Relaxed structures: Fm-3m YP(100) on F-43m GaP(100)

2 cells of YP(100) on 2 of GaP(100), with [010] along [001]; the film is strained by −4.2% and −4.2% in the plane and +0.6% along its normal. The learned potential PET-MAD placed the film on the substrate, for up to three pairs of terminations. DFT then relaxed up to 6 Å on each side of the interface, with the rest of the substrate held and the rest of the film rigid, and the same atoms of each slab alone.

The interface (14 Ga, 24 P and 10 Y atoms), relaxed in r2SCAN+rVV10:
48
Lattice="3.8427 3.8427 0 -3.8427 3.8427 0 0 0 44.8" pbc="T T F"
Ga 1.922 1.923 6.974
P -1.916 3.591 7.105
P 1.925 4.096 7.105
Ga -3.838 3.842 8.552
Ga 0.003 3.841 8.553
P 0.007 1.92 9.937
P -0.002 5.763 9.936
Ga -1.92 1.922 11.284
Ga -1.917 5.763 11.291
P -1.921 3.843 12.645
P 1.921 3.843 12.645
Ga 0 0 14.004
Ga 0 3.843 14.004
P 0 1.921 15.362
P 0 5.764 15.362
Ga -1.921 1.921 16.721
Ga 1.921 1.921 16.721
P -1.921 3.843 18.079
P 1.921 3.843 18.079
Ga 0 3.842 19.432
Ga 3.843 3.842 19.445
P -0.001 1.93 20.794
P -0.001 5.753 20.794
Ga -1.922 5.762 22.163
Ga 1.921 5.762 22.163
P -2.145 3.841 23.543
P 2.143 3.841 23.543
Ga -0.001 3.839 24.236
P 0 2.018 26.334
P 0 5.667 26.335
Y -2.004 3.842 26.442
Y 2.003 3.842 26.442
Y 0 1.943 29.265
P -1.951 3.843 29.28
P 1.951 3.843 29.28
Y 0 5.742 29.264
P 0 1.921 32.14
Y -1.921 3.842 32.14
Y 1.922 3.842 32.14
P 0 5.764 32.14
Y 0.001 1.924 34.998
P -1.923 3.846 34.98
P 1.92 3.846 34.98
Y 0.001 5.767 34.998
Y -1.921 3.847 37.761
Y 1.922 3.847 37.761
P 0.001 1.926 37.892
P 0.001 5.769 37.892

The strained slab of Fm-3m YP(100) alone (10 P and 10 Y atoms), relaxed in r2SCAN+rVV10:
20
Lattice="3.8427 3.8427 0 -3.8427 3.8427 0 0 0 25.6" pbc="T T F"
P 0.003 1.924 7.05
P 0.003 5.766 7.05
Y -1.919 3.845 7.179
Y 1.924 3.845 7.179
Y 0.002 1.921 9.938
Y 0.002 5.764 9.938
P -1.921 3.844 9.96
P 1.922 3.844 9.96
P 0.005 1.92 12.799
Y -1.917 3.841 12.799
Y 1.926 3.841 12.799
P 0.005 5.763 12.799
P -1.919 3.845 15.639
P 1.924 3.845 15.639
Y 0.005 1.923 15.657
Y 0.005 5.766 15.657
Y -1.916 3.846 18.42
Y 1.926 3.846 18.42
P 0.005 1.925 18.55
P 0.005 5.768 18.55

The interface (14 Ga, 24 P and 10 Y atoms), relaxed in r2SCAN+rVV10:
48
Lattice="3.8427 3.8427 0 -3.8427 3.8427 0 0 0 46.08" pbc="T T F"
P -1.919 3.831 6.899
Ga -3.376 3.841 8.592
Ga -0.467 3.842 8.596
P 0.002 1.92 9.874
P 0 5.765 9.874
Ga 1.923 1.947 11.254
Ga 1.922 5.737 11.253
P -1.922 3.842 12.597
P 1.921 3.842 12.623
Ga 0 0 13.963
Ga 0 3.843 13.963
P 0 1.921 15.321
P 0 5.764 15.321
Ga -1.921 1.921 16.68
Ga 1.921 1.921 16.68
P -1.921 3.843 18.039
P 1.921 3.843 18.039
Ga 0 0 19.397
Ga 0 3.843 19.397
P 0.002 1.936 20.709
P 0.002 5.743 20.786
Ga -1.854 1.928 22.115
Ga 1.859 1.928 22.117
P -2.019 3.84 23.48
P 2.027 3.842 23.48
Ga 0.004 4.316 24.567
Ga 0.004 6.818 24.87
P 0.017 2.478 26.014
P 0.022 7.038 27.482
Y -1.914 5.142 27.729
Y 1.958 5.141 27.736
P 0.021 3.237 28.03
P -1.893 5.101 30.603
P 1.938 5.101 30.605
Y 0.022 7.025 30.619
Y 0.023 3.165 30.691
P 0.023 3.174 33.492
Y -1.899 5.096 33.492
Y 1.944 5.096 33.492
P 0.023 7.017 33.492
P -1.901 5.099 36.332
P 1.942 5.099 36.332
Y 0.023 3.177 36.35
Y 0.023 7.02 36.35
Y -1.898 5.1 39.113
Y 1.944 5.1 39.113
P 0.023 3.179 39.244
P 0.023 7.022 39.244
